Relaxed structures from a DFT study of Mo on Cu's site at the top of the slip by 1/2[1-10] on (110) in Cu (Fm-3m)

They can include metastable forms and reference structures, such as a clean host or a free molecule. Learned potentials proposed many of the starting structures, and made any amorphous part.

A guest at one site (Cu135Mo), relaxed in r2SCAN with the slip held:
136
Lattice="5.0568 -7.1514 0 5.0568 7.1514 0 0 -1.7878 21.5596" pbc="T T T"
Cu 3.793 -5.364 0.714
Cu 6.321 -5.364 0.714
Cu 1.264 -1.788 0.71
Cu 3.792 -1.788 0.71
Cu 6.321 -1.788 0.71
Cu 8.849 -1.788 0.71
Cu 3.792 1.789 0.707
Cu 6.321 1.789 0.707
Cu 5.057 -7.152 1.966
Cu 2.528 -3.576 1.972
Cu 5.057 -3.576 1.97
Cu 7.585 -3.576 1.972
Cu 2.528 0.001 1.968
Cu 5.057 0 1.972
Cu 7.586 0.001 1.968
Cu 5.057 3.577 1.968
Cu 3.792 -5.364 3.234
Cu 6.322 -5.364 3.234
Cu 1.266 -1.788 3.231
Cu 3.793 -1.786 3.232
Cu 6.32 -1.786 3.232
Cu 8.848 -1.788 3.231
Cu 3.795 1.785 3.229
Cu 6.319 1.785 3.229
Cu 5.057 -7.151 4.481
Cu 2.528 -3.575 4.489
Cu 5.057 -3.575 4.488
Cu 7.586 -3.575 4.489
Cu 2.529 0 4.49
Cu 5.057 -0.002 4.497
Cu 7.584 0 4.49
Cu 5.057 3.575 4.485
Cu 1.26 -1.782 5.75
Cu 8.853 -1.782 5.75
Cu 3.797 -5.368 5.751
Cu 6.317 -5.368 5.751
Cu 3.791 -1.791 5.759
Cu 6.322 -1.791 5.759
Cu 3.793 1.79 5.754
Cu 6.32 1.79 5.754
Cu 5.057 -7.148 7.019
Cu 2.529 -3.577 6.993
Cu 5.057 -3.583 6.997
Cu 7.585 -3.577 6.993
Cu 2.533 0.001 6.993
Cu 5.057 -0.001 7.008
Cu 7.581 0.001 6.993
Cu 5.057 3.582 6.991
Cu 3.773 -5.359 8.305
Cu 6.34 -5.359 8.305
Cu 1.281 -1.791 8.297
Cu 3.806 -1.811 8.309
Cu 6.308 -1.811 8.309
Cu 8.833 -1.791 8.297
Cu 3.806 1.809 8.306
Cu 6.307 1.809 8.306
Cu 2.599 -0.001 9.435
Cu 7.515 -0.001 9.435
Cu 2.526 -3.574 9.481
Cu 5.057 -3.608 9.467
Cu 7.588 -3.574 9.481
Cu 5.057 -0.001 9.461
Cu 5.057 3.609 9.459
Mo 5.057 -7.153 9.648
Cu 5.057 -1.793 10.947
Cu 5.057 1.797 10.941
Cu 2.459 -1.766 10.957
Cu 7.655 -1.766 10.957
Cu 2.46 1.768 10.953
Cu 7.654 1.768 10.953
Cu 5.057 -5.24 11.115
Cu 5.057 5.233 11.115
Cu 3.784 0.001 12.105
Cu 6.33 0.001 12.105
Cu 3.767 -3.508 12.169
Cu 6.346 -3.508 12.169
Cu 1.236 -0.001 12.177
Cu 8.878 -0.001 12.177
Cu 3.763 3.508 12.168
Cu 6.35 3.508 12.168
Cu 5.057 -1.762 13.438
Cu 2.512 1.773 13.449
Cu 5.057 1.763 13.433
Cu 7.602 1.773 13.449
Cu 5.057 -5.337 13.504
Cu 2.512 -1.774 13.451
Cu 7.601 -1.774 13.451
Cu 5.057 5.338 13.504
Cu 3.792 -3.56 14.704
Cu 6.322 -3.56 14.704
Cu 1.258 0.001 14.725
Cu 3.786 0 14.685
Cu 6.327 0 14.685
Cu 8.856 0.001 14.725
Cu 3.791 3.559 14.703
Cu 6.323 3.559 14.703
Cu 5.057 -5.356 15.987
Cu 2.524 -1.787 15.964
Cu 5.057 -1.777 15.963
Cu 7.59 -1.787 15.964
Cu 2.523 1.787 15.964
Cu 5.057 1.777 15.958
Cu 7.591 1.787 15.964
Cu 5.057 5.356 15.984
Cu 3.792 -3.568 17.227
Cu 6.322 -3.568 17.227
Cu 1.264 0 17.24
Cu 3.787 0 17.219
Cu 6.326 0 17.219
Cu 8.849 0 17.24
Cu 3.792 3.569 17.225
Cu 6.321 3.569 17.225
Cu 5.057 -5.361 18.491
Cu 2.525 -1.789 18.487
Cu 5.057 -1.784 18.487
Cu 7.588 -1.789 18.487
Cu 2.526 1.789 18.487
Cu 5.057 1.785 18.482
Cu 7.587 1.789 18.487
Cu 5.057 5.361 18.489
Cu 3.793 -3.574 19.749
Cu 6.32 -3.574 19.749
Cu 3.793 0 19.743
Cu 6.321 0 19.743
Cu 3.793 3.574 19.749
Cu 6.321 3.574 19.749
Cu 1.263 0 19.756
Cu 8.851 0 19.756
Cu 5.057 -5.362 21.01
Cu 2.528 -1.788 21.007
Cu 5.057 -1.787 21.012
Cu 7.585 -1.788 21.007
Cu 2.527 1.788 21.008
Cu 5.057 1.787 21.006
Cu 7.586 1.788 21.008
Cu 5.057 5.362 21.007

A guest at one site (Cu135Mo), relaxed in r2SCAN with the slip held:
136
Lattice="5.0568 -7.1514 0 5.0568 7.1514 0 0 -1.7878 21.5596" pbc="T T T"
Cu 3.793 -5.363 0.709
Cu 6.321 -5.364 0.699
Cu 1.264 -1.787 0.707
Cu 3.792 -1.789 0.708
Cu 6.321 -1.788 0.707
Cu 8.85 -1.789 0.708
Cu 3.792 1.789 0.709
Cu 6.321 1.787 0.712
Cu 5.055 -7.151 1.97
Cu 2.526 -3.579 1.97
Cu 5.056 -3.575 1.971
Cu 7.586 -3.575 1.971
Cu 2.53 0 1.97
Cu 5.057 0.002 1.973
Cu 7.585 0.002 1.973
Cu 5.059 3.572 1.97
Cu 3.794 -5.363 3.24
Cu 6.321 -5.364 3.214
Cu 1.264 -1.787 3.23
Cu 3.792 -1.787 3.228
Cu 6.321 -1.788 3.232
Cu 8.85 -1.787 3.228
Cu 3.791 1.788 3.24
Cu 6.321 1.786 3.239
Cu 5.061 -7.146 4.49
Cu 2.528 -3.576 4.492
Cu 5.061 -3.581 4.49
Cu 7.581 -3.581 4.49
Cu 2.525 0.006 4.49
Cu 5.055 -0.001 4.496
Cu 7.587 -0.001 4.496
Cu 5.057 3.576 4.492
Cu 3.792 -1.789 5.736
Cu 8.85 -1.789 5.736
Cu 3.788 -5.363 5.773
Cu 6.321 -5.362 5.752
Cu 1.264 -1.788 5.755
Cu 6.321 -1.787 5.759
Cu 3.797 1.788 5.773
Cu 6.321 1.786 5.762
Cu 5.04 -7.16 7.006
Cu 2.521 -3.572 7.004
Cu 5.04 -3.566 7.009
Cu 7.602 -3.566 7.009
Cu 2.545 -0.009 7.006
Cu 5.064 -0.005 7.009
Cu 7.578 -0.005 7.009
Cu 5.064 3.58 7.004
Cu 1.264 -1.759 8.308
Cu 3.794 -1.788 8.28
Cu 6.321 -1.818 8.315
Cu 8.848 -1.788 8.28
Cu 6.321 1.789 8.309
Cu 3.759 -5.363 8.356
Mo 6.321 -5.363 8.386
Cu 3.826 1.788 8.356
Cu 4.982 -7.215 9.519
Cu 2.498 -3.553 9.467
Cu 4.982 -3.514 9.526
Cu 7.66 -3.514 9.526
Cu 2.603 -0.064 9.519
Cu 5.087 -0.02 9.473
Cu 7.555 -0.02 9.473
Cu 5.088 3.598 9.467
Cu 5.074 -5.367 10.956
Cu 2.534 -1.825 11.024
Cu 5.053 -1.749 11.026
Cu 7.589 -1.749 11.026
Cu 2.511 1.784 10.956
Cu 5.043 1.79 10.957
Cu 7.599 1.79 10.957
Cu 5.051 5.326 11.024
Cu 6.321 -3.572 12.125
Cu 1.264 -0.007 12.131
Cu 6.321 3.551 12.149
Cu 3.805 -3.59 12.151
Cu 3.782 0.014 12.154
Cu 6.321 0.028 12.154
Cu 8.86 0.014 12.154
Cu 3.78 3.562 12.151
Cu 5.064 -5.363 13.446
Cu 2.521 1.789 13.446
Cu 5.051 1.789 13.445
Cu 7.591 1.789 13.445
Cu 2.525 -1.791 13.462
Cu 5.062 -1.787 13.463
Cu 7.58 -1.787 13.463
Cu 5.06 5.361 13.462
Cu 3.795 -3.577 14.696
Cu 6.321 -3.579 14.693
Cu 1.264 0.003 14.692
Cu 3.791 0.002 14.695
Cu 6.321 0.007 14.703
Cu 8.851 0.002 14.695
Cu 3.79 3.574 14.696
Cu 6.321 3.569 14.698
Cu 5.055 -5.364 15.964
Cu 2.529 -1.789 15.964
Cu 5.057 -1.786 15.966
Cu 7.585 -1.786 15.966
Cu 2.53 1.787 15.964
Cu 5.055 1.787 15.962
Cu 7.587 1.787 15.962
Cu 5.056 5.363 15.964
Cu 3.793 -3.575 17.222
Cu 6.321 -3.577 17.215
Cu 1.264 0.001 17.214
Cu 3.791 0 17.221
Cu 6.321 0 17.227
Cu 8.851 0 17.221
Cu 3.792 3.577 17.222
Cu 6.321 3.575 17.219
Cu 5.058 -5.363 18.485
Cu 2.528 -1.787 18.484
Cu 5.058 -1.789 18.485
Cu 7.584 -1.789 18.485
Cu 2.527 1.788 18.485
Cu 5.058 1.788 18.482
Cu 7.584 1.788 18.482
Cu 5.057 5.364 18.484
Cu 3.792 -3.576 19.745
Cu 6.321 -3.576 19.743
Cu 1.264 0 19.737
Cu 3.792 0 19.744
Cu 8.85 0 19.744
Cu 3.793 3.575 19.745
Cu 6.321 3.576 19.744
Cu 6.321 -0.001 19.752
Cu 5.057 -5.364 21.009
Cu 2.528 -1.788 21.008
Cu 5.056 -1.789 21.008
Cu 7.586 -1.789 21.008
Cu 2.528 1.787 21.009
Cu 5.057 1.789 21.006
Cu 7.585 1.789 21.006
Cu 5.057 5.364 21.008

A guest at one site (Cu135Mo), relaxed in r2SCAN with the slip held:
136
Lattice="5.0568 -7.1514 0 5.0568 7.1514 0 0 -1.7878 21.5596" pbc="T T T"
Cu 3.791 -5.362 0.704
Cu 6.323 -5.362 0.704
Cu 1.266 -1.789 0.703
Cu 3.793 -1.784 0.71
Cu 6.321 -1.784 0.71
Cu 8.847 -1.789 0.703
Cu 3.794 1.783 0.706
Cu 6.319 1.783 0.706
Cu 5.057 -7.151 1.937
Cu 2.527 -3.575 1.966
Cu 5.057 -3.573 1.967
Cu 7.586 -3.575 1.966
Cu 2.528 0 1.973
Cu 5.057 -0.002 1.98
Cu 7.585 0 1.973
Cu 5.057 3.574 1.965
Cu 3.797 -5.366 3.221
Cu 6.317 -5.366 3.221
Cu 1.26 -1.785 3.221
Cu 3.79 -1.788 3.24
Cu 6.323 -1.788 3.24
Cu 8.853 -1.785 3.221
Cu 3.792 1.787 3.234
Cu 6.321 1.787 3.234
Cu 5.057 -7.148 4.456
Cu 2.528 -3.577 4.476
Cu 5.057 -3.57 4.491
Cu 7.586 -3.577 4.476
Cu 2.53 0 4.5
Cu 5.057 -0.002 4.506
Cu 7.584 0 4.5
Cu 5.057 3.571 4.487
Cu 1.288 -1.815 5.746
Cu 8.826 -1.815 5.746
Cu 3.769 -5.334 5.75
Cu 6.345 -5.334 5.75
Cu 3.802 -1.801 5.772
Cu 6.312 -1.801 5.772
Cu 3.802 1.799 5.767
Cu 6.312 1.799 5.767
Mo 5.057 -7.151 7.034
Cu 2.528 -3.576 7.029
Cu 5.057 -3.596 7.022
Cu 7.585 -3.576 7.029
Cu 2.563 0 7.015
Cu 5.057 0 7.018
Cu 7.55 0 7.015
Cu 5.057 3.595 7.016
Cu 3.797 -1.796 8.332
Cu 6.316 -1.796 8.332
Cu 3.797 1.798 8.328
Cu 6.316 1.798 8.328
Cu 3.775 -5.344 8.361
Cu 6.339 -5.344 8.361
Cu 1.284 -1.809 8.355
Cu 8.83 -1.809 8.355
Cu 2.529 -3.575 9.525
Cu 5.057 -3.565 9.492
Cu 7.585 -3.575 9.525
Cu 2.542 0 9.486
Cu 5.057 0.001 9.481
Cu 7.572 0 9.486
Cu 5.057 3.568 9.487
Cu 5.057 -7.156 9.564
Cu 5.057 -5.342 10.991
Cu 2.527 -1.777 10.993
Cu 5.057 -1.782 10.982
Cu 7.587 -1.777 10.993
Cu 2.527 1.777 10.991
Cu 5.057 1.785 10.978
Cu 7.587 1.777 10.991
Cu 5.057 5.338 10.995
Cu 3.793 -3.571 12.142
Cu 6.321 -3.571 12.142
Cu 1.253 0 12.146
Cu 3.792 0.001 12.137
Cu 6.321 0.001 12.137
Cu 8.86 0 12.146
Cu 3.79 3.57 12.143
Cu 6.323 3.57 12.143
Cu 2.527 -1.786 13.448
Cu 7.587 -1.786 13.448
Cu 2.525 1.786 13.448
Cu 5.057 1.784 13.446
Cu 7.588 1.786 13.448
Cu 5.057 -5.362 13.453
Cu 5.057 -1.784 13.45
Cu 5.057 5.362 13.452
Cu 3.792 -3.573 14.693
Cu 6.321 -3.573 14.693
Cu 1.266 0 14.699
Cu 3.791 0 14.689
Cu 6.323 0 14.689
Cu 8.847 0 14.699
Cu 3.792 3.574 14.692
Cu 6.321 3.574 14.692
Cu 5.057 -5.364 15.956
Cu 2.528 -1.789 15.96
Cu 5.057 -1.788 15.961
Cu 7.586 -1.789 15.96
Cu 2.528 1.789 15.961
Cu 5.057 1.788 15.955
Cu 7.585 1.789 15.961
Cu 5.057 5.364 15.954
Cu 3.794 -3.576 17.218
Cu 6.319 -3.576 17.218
Cu 1.263 0.001 17.222
Cu 3.793 0 17.214
Cu 6.321 0 17.214
Cu 8.85 0.001 17.222
Cu 3.793 3.575 17.217
Cu 6.32 3.575 17.217
Cu 5.057 -5.363 18.48
Cu 2.528 -1.788 18.478
Cu 5.057 -1.788 18.485
Cu 7.585 -1.788 18.478
Cu 2.529 1.788 18.48
Cu 5.057 1.787 18.478
Cu 7.585 1.788 18.48
Cu 5.057 5.364 18.471
Cu 3.791 -3.576 19.744
Cu 6.323 -3.576 19.744
Cu 1.263 0 19.743
Cu 3.792 0.001 19.74
Cu 6.322 0.001 19.74
Cu 8.85 0 19.743
Cu 3.793 3.575 19.741
Cu 6.32 3.575 19.741
Cu 5.057 -5.361 21.003
Cu 2.527 -1.787 21.003
Cu 5.057 -1.788 21.007
Cu 7.587 -1.787 21.003
Cu 2.529 1.787 21.004
Cu 5.057 1.786 21.002
Cu 7.585 1.787 21.004
Cu 5.057 5.363 20.991

A guest at one site (Cu135Mo), relaxed in r2SCAN with the slip held:
136
Lattice="5.0568 -7.1514 0 5.0568 7.1514 0 0 -1.7878 21.5596" pbc="T T T"
Cu 3.756 -5.364 0.714
Mo 6.321 -5.363 0.716
Cu 1.264 -1.773 0.712
Cu 3.793 -1.788 0.715
Cu 6.321 -1.803 0.717
Cu 8.849 -1.788 0.715
Cu 3.829 1.788 0.714
Cu 6.321 1.788 0.714
Cu 5.033 -7.181 2.002
Cu 2.52 -3.565 1.981
Cu 5.034 -3.548 2.005
Cu 7.608 -3.548 2.005
Cu 2.552 -0.029 2.002
Cu 5.066 -0.009 1.985
Cu 7.576 -0.009 1.985
Cu 5.066 3.586 1.981
Cu 3.791 -5.363 3.248
Cu 3.794 1.788 3.248
Cu 6.321 1.789 3.243
Cu 6.321 -5.366 3.293
Cu 1.264 -1.794 3.258
Cu 3.793 -1.787 3.275
Cu 6.321 -1.783 3.261
Cu 8.849 -1.787 3.275
Cu 5.061 -7.15 4.527
Cu 2.531 -3.575 4.51
Cu 5.061 -3.578 4.527
Cu 7.581 -3.578 4.527
Cu 2.524 0.002 4.527
Cu 5.056 0 4.514
Cu 7.586 0 4.514
Cu 5.055 3.577 4.51
Cu 3.793 -5.364 5.779
Cu 6.321 -5.364 5.816
Cu 1.264 -1.791 5.787
Cu 3.793 -1.788 5.788
Cu 6.321 -1.785 5.789
Cu 8.849 -1.788 5.788
Cu 3.792 1.788 5.779
Cu 6.321 1.79 5.772
Cu 5.055 -7.153 7.03
Cu 2.528 -3.58 7.025
Cu 5.054 -3.575 7.031
Cu 7.588 -3.575 7.031
Cu 2.53 -0.002 7.03
Cu 5.059 0.005 7.028
Cu 7.583 0.005 7.028
Cu 5.057 3.571 7.025
Cu 3.792 -5.364 8.337
Cu 1.264 -1.788 8.339
Cu 3.793 -1.787 8.336
Cu 6.321 -1.788 8.339
Cu 8.849 -1.787 8.336
Cu 3.793 1.787 8.337
Cu 6.321 1.788 8.334
Cu 6.321 -5.364 8.351
Cu 5.056 -7.151 9.49
Cu 2.53 -3.574 9.487
Cu 5.056 -3.576 9.49
Cu 7.586 -3.576 9.49
Cu 2.529 0 9.49
Cu 5.056 -0.002 9.49
Cu 7.586 -0.002 9.49
Cu 5.055 3.577 9.487
Cu 5.06 -5.363 10.979
Cu 2.527 -1.788 10.976
Cu 5.06 -1.788 10.976
Cu 7.582 -1.788 10.976
Cu 2.526 1.788 10.979
Cu 5.057 1.788 10.97
Cu 7.585 1.788 10.97
Cu 5.058 5.363 10.976
Cu 3.792 -3.575 12.127
Cu 6.321 -3.576 12.13
Cu 1.264 0 12.122
Cu 3.793 0 12.125
Cu 6.321 0.001 12.134
Cu 8.849 0 12.125
Cu 3.793 3.576 12.127
Cu 6.321 3.574 12.126
Cu 5.057 -5.364 13.438
Cu 2.528 -1.788 13.436
Cu 5.055 -1.788 13.438
Cu 7.586 -1.788 13.438
Cu 2.528 1.788 13.438
Cu 5.056 1.789 13.434
Cu 7.586 1.789 13.434
Cu 5.057 5.363 13.436
Cu 3.792 -3.576 14.68
Cu 6.321 -3.574 14.679
Cu 1.264 0 14.669
Cu 3.791 0.001 14.679
Cu 6.321 0 14.683
Cu 8.851 0.001 14.679
Cu 3.793 3.575 14.68
Cu 6.321 3.575 14.679
Cu 5.055 -5.362 15.946
Cu 2.531 -1.789 15.945
Cu 5.057 -1.784 15.95
Cu 7.584 -1.784 15.95
Cu 2.53 1.79 15.946
Cu 5.059 1.783 15.947
Cu 7.583 1.783 15.947
Cu 5.054 5.362 15.945
Cu 3.792 -3.575 17.202
Cu 6.321 -3.573 17.204
Cu 1.264 0 17.176
Cu 3.792 0 17.211
Cu 6.321 -0.002 17.218
Cu 8.85 0 17.211
Cu 3.793 3.576 17.202
Cu 6.321 3.573 17.202
Cu 5.061 -5.365 18.46
Cu 2.524 -1.785 18.46
Cu 5.054 -1.788 18.476
Cu 7.588 -1.788 18.476
Cu 2.524 1.786 18.46
Cu 5.056 1.788 18.472
Cu 7.586 1.788 18.472
Cu 5.061 5.366 18.46
Cu 3.792 -3.576 19.715
Cu 6.321 -3.57 19.732
Cu 1.264 0.003 19.698
Cu 3.794 0 19.742
Cu 6.321 -0.002 19.747
Cu 8.848 0 19.742
Cu 3.793 3.575 19.715
Cu 6.321 3.571 19.729
Cu 5.033 -5.334 20.987
Cu 2.551 -1.815 20.985
Cu 5.066 -1.799 21.008
Cu 7.576 -1.799 21.008
Cu 2.552 1.817 20.987
Cu 5.066 1.797 21.004
Cu 7.576 1.797 21.004
Cu 5.034 5.336 20.985

A guest at one site (Cu135Mo), relaxed in r2SCAN with the slip held:
136
Lattice="5.0568 -7.1514 0 5.0568 7.1514 0 0 -1.7878 21.5596" pbc="T T T"
Cu 1.255 -1.778 0.716
Cu 3.77 -1.76 0.74
Cu 6.344 -1.76 0.74
Cu 8.858 -1.778 0.716
Cu 1.287 1.758 0.737
Cu 3.801 1.78 0.721
Cu 6.313 1.78 0.721
Cu 8.826 1.758 0.737
Cu 5.057 -7.157 1.993
Cu 2.528 -3.576 1.983
Cu 5.057 -3.579 2.026
Cu 7.585 -3.576 1.983
Cu 2.529 0.001 2.01
Cu 5.057 0.006 1.996
Cu 7.584 0.001 2.01
Cu 5.057 3.577 1.978
Cu 1.266 -1.788 3.249
Cu 8.847 -1.788 3.249
Cu 3.797 -5.361 3.266
Cu 6.317 -5.361 3.266
Cu 3.797 -1.791 3.266
Cu 6.317 -1.791 3.266
Cu 3.792 1.788 3.254
Cu 6.321 1.788 3.254
Cu 5.057 -7.154 4.517
Cu 2.529 -3.576 4.511
Cu 5.057 -3.576 4.545
Cu 7.585 -3.576 4.511
Cu 2.529 -0.001 4.518
Cu 5.057 0.002 4.519
Cu 7.584 -0.001 4.518
Cu 5.057 3.578 4.503
Cu 3.791 -5.365 5.784
Cu 6.322 -5.365 5.784
Cu 1.264 -1.792 5.78
Cu 3.791 -1.787 5.785
Cu 6.323 -1.787 5.785
Cu 8.85 -1.792 5.78
Cu 3.794 1.792 5.782
Cu 6.319 1.792 5.782
Cu 5.057 -7.153 7.028
Cu 2.53 -3.576 7.028
Cu 5.057 -3.575 7.039
Cu 7.583 -3.576 7.028
Cu 2.529 0 7.026
Cu 5.057 0.001 7.029
Cu 7.585 0 7.026
Cu 5.057 3.575 7.022
Cu 3.794 -5.363 8.335
Cu 6.319 -5.363 8.335
Cu 1.265 -1.789 8.333
Cu 3.794 -1.787 8.336
Cu 6.32 -1.787 8.336
Cu 8.848 -1.789 8.333
Cu 3.791 1.787 8.335
Cu 6.322 1.787 8.335
Cu 5.057 -7.154 9.487
Cu 2.528 -3.575 9.49
Cu 5.057 -3.574 9.496
Cu 7.585 -3.575 9.49
Cu 2.528 -0.001 9.487
Cu 5.057 0.003 9.491
Cu 7.586 -0.001 9.487
Cu 5.057 3.573 9.482
Cu 5.057 -5.365 10.964
Cu 2.529 -1.787 10.974
Cu 5.057 -1.785 10.973
Cu 7.584 -1.787 10.974
Cu 2.529 1.787 10.97
Cu 5.057 1.79 10.978
Cu 7.585 1.787 10.97
Cu 5.057 5.36 10.969
Cu 3.794 -3.576 12.126
Cu 6.319 -3.576 12.126
Cu 1.263 -0.001 12.124
Cu 3.792 0.001 12.127
Cu 6.322 0.001 12.127
Cu 8.851 -0.001 12.124
Cu 3.791 3.576 12.125
Cu 6.322 3.576 12.125
Cu 5.057 -5.364 13.421
Cu 2.528 -1.788 13.434
Cu 5.057 -1.786 13.432
Cu 7.585 -1.788 13.434
Cu 2.527 1.788 13.432
Cu 5.057 1.788 13.438
Cu 7.587 1.788 13.432
Cu 5.057 5.362 13.432
Cu 3.791 -3.574 14.676
Cu 6.322 -3.574 14.676
Cu 1.266 -0.001 14.675
Cu 3.793 0.004 14.68
Cu 6.321 0.004 14.68
Cu 8.847 -0.001 14.675
Cu 3.794 3.572 14.678
Cu 6.319 3.572 14.678
Cu 5.057 -5.364 15.916
Cu 2.528 -1.787 15.942
Cu 5.057 -1.785 15.943
Cu 7.586 -1.787 15.942
Cu 2.528 1.788 15.949
Cu 7.586 1.788 15.949
Cu 5.057 5.362 15.941
Cu 5.057 1.786 15.957
Cu 3.797 -3.578 17.194
Cu 6.317 -3.578 17.194
Cu 1.26 0.003 17.195
Cu 3.79 0 17.211
Cu 6.323 0 17.211
Cu 8.854 0.003 17.195
Cu 3.792 3.575 17.206
Cu 6.321 3.575 17.206
Cu 5.057 -5.361 18.434
Cu 2.527 -1.789 18.45
Cu 5.057 -1.782 18.467
Cu 7.586 -1.789 18.45
Cu 2.529 1.788 18.477
Cu 5.057 1.787 18.482
Cu 7.585 1.788 18.477
Cu 5.057 5.358 18.464
Cu 3.77 -3.545 19.723
Cu 6.344 -3.545 19.723
Cu 1.287 -0.028 19.72
Cu 3.801 -0.01 19.744
Cu 6.312 -0.01 19.744
Cu 8.827 -0.028 19.72
Cu 3.801 3.584 19.739
Cu 6.313 3.584 19.739
Mo 5.057 -5.364 21.01
Cu 2.528 -1.788 21.01
Cu 5.057 -1.802 21.013
Cu 7.585 -1.788 21.01
Cu 2.564 1.788 21.01
Cu 5.057 1.788 21.01
Cu 7.549 1.788 21.01
Cu 5.057 5.378 21.007
